Relaxed structures from a DFT study of these cases:
- O in place of one Ta atom 1.3 Å below the Al-terminated Al3Ta(110) surface
- O in place of one Ta atom 4.0 Å below the Al-terminated Al3Ta(110) surface

They can include metastable forms, forms that only their symmetry keeps from distorting, and reference structures, such as a clean host or a free molecule. Many lattices were held, and may come from another functional. Learned potentials proposed many of the starting structures, and made any amorphous part.

A slab (42 Al, 1 O and 11 Ta atoms), relaxed in rev-vdW-DF2 with the first 18 atoms held:
54
Lattice="8.5481 0 0 -4.2741 8.1571 0 0 0 24.4" pbc="T T F"
Al 2.137 1.359 5.5
Al 6.411 1.359 5.5
Al -2.137 4.079 5.5
Al 2.137 4.079 5.5
Al -2.137 6.798 5.5
Al 2.137 6.798 5.5
Ta 0 0 6.859
Al 4.274 0 6.859
Al 0 2.719 6.859
Ta 4.274 2.719 6.859
Ta 0 5.438 6.859
Al 4.274 5.438 6.859
Al 2.137 1.359 8.219
Al 6.411 1.359 8.219
Al -2.137 4.079 8.219
Al 2.137 4.079 8.219
Al -2.137 6.798 8.219
Al 2.137 6.798 8.219
Ta 4.274 0.006 9.601
Ta 0 2.707 9.601
Al 4.274 2.727 9.57
Al 0 5.436 9.595
Ta 4.274 5.438 9.624
Al 4.275 8.147 9.588
Al 2.132 1.36 10.939
Al 6.416 1.36 10.938
Al 2.144 4.085 10.931
Al 6.404 4.086 10.932
Al -2.149 6.791 10.961
Al 2.149 6.791 10.96
Al 4.274 0.001 12.303
Al 0 2.722 12.315
Ta 4.274 2.732 12.252
Ta 0 5.444 12.316
Ta 4.274 8.147 12.294
Al 4.274 5.44 12.507
Al 2.116 1.353 13.627
Al 6.432 1.353 13.627
Al -2.109 4.06 13.61
Al 2.109 4.06 13.609
Al -2.148 6.807 13.706
Al 2.147 6.806 13.705
Ta 4.274 0.014 14.978
Al 4.273 2.666 14.967
Ta 0 2.787 15.025
Al 0 5.494 15.241
Al 4.274 8.097 15.233
Al 2.081 1.398 16.258
Al 6.465 1.4 16.259
O 4.272 3.952 16.261
Al 2.434 4.35 16.362
Al 6.109 4.352 16.361
Al -2.038 6.921 16.454
Al 2.039 6.921 16.453

A slab (42 Al, 1 O and 11 Ta atoms), relaxed in rev-vdW-DF2 with the first 18 atoms held:
54
Lattice="8.5481 0 0 -4.2741 8.1571 0 0 0 24.4" pbc="T T F"
Al 2.137 1.359 5.5
Al 6.411 1.359 5.5
Al -2.137 4.079 5.5
Al 2.137 4.079 5.5
Al -2.137 6.798 5.5
Al 2.137 6.798 5.5
Ta 0 0 6.859
Al 4.274 0 6.859
Al 0 2.719 6.859
Ta 4.274 2.719 6.859
Ta 0 5.438 6.859
Al 4.274 5.438 6.859
Al 2.137 1.359 8.219
Al 6.411 1.359 8.219
Al -2.137 4.079 8.219
Al 2.137 4.079 8.219
Al -2.137 6.798 8.219
Al 2.137 6.798 8.219
Ta 4.274 0.009 9.593
Ta 0 2.71 9.593
Al 4.275 2.728 9.582
Al 0 5.438 9.593
Ta 4.274 5.438 9.625
Al 4.275 8.148 9.582
Al 2.138 1.36 10.936
Al 6.413 1.358 10.936
Al 2.149 4.087 10.948
Al 2.149 6.789 10.948
Al 6.401 4.084 10.953
Al -2.147 6.792 10.953
Al 4.277 0.005 12.295
Al 0.003 2.714 12.295
Ta 4.274 2.733 12.279
Ta -0.002 5.438 12.308
Ta 4.274 8.143 12.279
Al 4.284 5.438 12.513
Al 2.143 1.354 13.622
Al 6.417 1.365 13.622
Al 2.147 4.047 13.658
Al 6.418 4.051 13.673
Al -2.129 6.824 13.673
Al 2.147 6.829 13.658
Ta 0.007 2.727 14.969
Ta 0.007 8.149 14.969
Al 4.308 2.807 15.2
Al 0.1 5.438 15.154
Al 4.309 8.068 15.2
Al 6.425 1.289 16.239
Al 2.151 1.43 16.239
Al 2.128 4.115 16.401
Al 2.128 6.761 16.401
Al -1.948 3.954 16.467
Al -1.947 6.922 16.467
O -2.179 5.438 17.335

A slab (42 Al, 1 O and 11 Ta atoms), relaxed in rev-vdW-DF2 with the first 18 atoms held:
54
Lattice="8.5481 0 0 -4.2741 8.1571 0 0 0 24.4" pbc="T T F"
Al 2.137 1.359 5.5
Al 6.411 1.359 5.5
Al -2.137 4.079 5.5
Al 2.137 4.079 5.5
Al -2.137 6.798 5.5
Al 2.137 6.798 5.5
Ta 0 0 6.859
Al 4.274 0 6.859
Al 0 2.719 6.859
Ta 4.274 2.719 6.859
Ta 0 5.438 6.859
Al 4.274 5.438 6.859
Al 2.137 1.359 8.219
Al 6.411 1.359 8.219
Al -2.137 4.079 8.219
Al 2.137 4.079 8.219
Al -2.137 6.798 8.219
Al 2.137 6.798 8.219
Ta 4.268 0 9.622
Ta 0.006 2.7 9.62
Al 4.282 2.727 9.585
Al 0.008 5.43 9.585
Ta 4.28 5.457 9.62
Al 8.523 0 9.664
Al 2.139 1.348 10.944
Al 6.415 1.375 10.924
Al -2.144 4.094 10.946
Al 2.13 4.063 10.946
Al -2.135 6.809 10.944
Al 2.142 6.782 10.924
Al 4.395 0 12.312
Al -0.039 2.638 12.323
Ta 4.265 2.708 12.302
Ta -0.009 5.449 12.302
Al 4.236 5.519 12.323
O -2.723 8.156 12.349
Al 2.141 1.358 13.641
Al 2.119 4.066 13.623
Al 6.393 4.09 13.623
Al -2.132 6.797 13.641
Al 6.426 1.372 13.667
Al 2.152 6.784 13.667
Ta 4.279 -0.001 14.992
Ta -0.004 2.724 15.027
Ta 4.27 5.432 15.026
Al 4.277 2.717 15.218
Al 0.003 5.439 15.218
Al 8.505 0 15.331
Al 2.126 1.337 16.273
Al 6.393 1.363 16.307
Al -2.137 4.085 16.254
Al 2.138 4.072 16.254
Al -2.149 6.818 16.273
Al 2.119 6.793 16.307
